Relaxed crystal structures

Ta8W (I4/mmm), relaxed in r2SCAN:
{"group": "I4/mmm", "cell": {"a": 9.883, "c": 3.275}, "sites": [["W", "2a", 0, 0, 0], ["Ta", "8h", 0.3371, 0.3371, 0], ["Ta", "8i", 0.3345, 0, 0]]}

Ta9W (Cmmm), relaxed in r2SCAN:
{"group": "Cmmm", "cell": {"a": 3.282, "b": 4.673, "c": 23.223}, "sites": [["W", "2a", 0, 0, 0], ["Ta", "4l", 0, 0.5, 0.0952], ["Ta", "4k", 0, 0, 0.1965], ["Ta", "4l", 0, 0.5, 0.2979], ["Ta", "4k", 0, 0, 0.3989], ["Ta", "2c", 0.5, 0, 0.5]]}

Ta7W (Pm-3), relaxed in r2SCAN:
{"group": "Pm-3", "cell": {"a": 5.252}, "sites": [["W", "1a", 0, 0, 0], ["Ta", "1b", 0.5, 0.5, 0.5], ["Ta", "6f", 0.2478, 0, 0.5]]}

Ta7W (P-4m2), relaxed in r2SCAN:
{"group": "P-4m2", "cell": {"a": 5.278, "c": 5.217}, "sites": [["W", "1a", 0, 0, 0], ["Ta", "1d", 0, 0, 0.5], ["Ta", "4k", 0.2502, 0.5, 0.2551], ["Ta", "2g", 0, 0.5, 0.7589]]}

Ta6W (Cmmm), relaxed in r2SCAN:
{"group": "Cmmm", "cell": {"a": 5.315, "b": 9.161, "c": 5.265}, "sites": [["W", "2c", 0.5, 0, 0.5], ["Ta", "4f", 0.25, 0.25, 0.5], ["Ta", "4i", 0, 0.3346, 0], ["Ta", "4k", 0, 0, 0.2441]]}

Ta9W (Cmme), relaxed in r2SCAN:
{"group": "Cmme", "cell": {"a": 3.283, "b": 4.664, "c": 46.525}, "sites": [["W", "4g", 0, 0.25, 0.0229], ["Ta", "4g", 0, 0.25, 0.9291], ["Ta", "4g", 0, 0.25, 0.1213], ["Ta", "4g", 0, 0.25, 0.8282], ["Ta", "4g", 0, 0.25, 0.2223], ["Ta", "4g", 0, 0.25, 0.7272], ["Ta", "4g", 0, 0.25, 0.3233], ["Ta", "4g", 0, 0.25, 0.6262], ["Ta", "4g", 0, 0.25, 0.4243], ["Ta", "4g", 0, 0.25, 0.5252]]}

Ta9W (P4/mmm), relaxed in r2SCAN:
{"group": "P4/mmm", "cell": {"a": 3.282, "c": 16.53}, "sites": [["W", "1a", 0, 0, 0], ["Ta", "2h", 0.5, 0.5, 0.095], ["Ta", "2g", 0, 0, 0.1981], ["Ta", "2h", 0.5, 0.5, 0.2984], ["Ta", "2g", 0, 0, 0.3988], ["Ta", "1d", 0.5, 0.5, 0.5]]}

Ta9W (R-3m), relaxed in r2SCAN:
{"group": "R-3m", "cell": {"a": 4.653, "c": 28.464}, "sites": [["W", "3a", 0, 0, 0], ["Ta", "6c", 0, 0, 0.0979], ["Ta", "6c", 0, 0, 0.2001], ["Ta", "6c", 0, 0, 0.3016], ["Ta", "6c", 0, 0, 0.4011], ["Ta", "3b", 0, 0, 0.5]]}

Ta8W (P-31m), relaxed in r2SCAN:
{"group": "P-31m", "cell": {"a": 8.043, "c": 2.854}, "sites": [["W", "1a", 0, 0, 0], ["Ta", "2c", "1/3", "2/3", 0], ["Ta", "6k", 0.3295, 0, 0.3217]]}

Ta7W (Pm-3), relaxed in revTPSS:
{"group": "Pm-3", "cell": {"a": 5.218}, "sites": [["W", "1a", 0, 0, 0], ["Ta", "1b", 0.5, 0.5, 0.5], ["Ta", "6f", 0.2479, 0, 0.5]]}
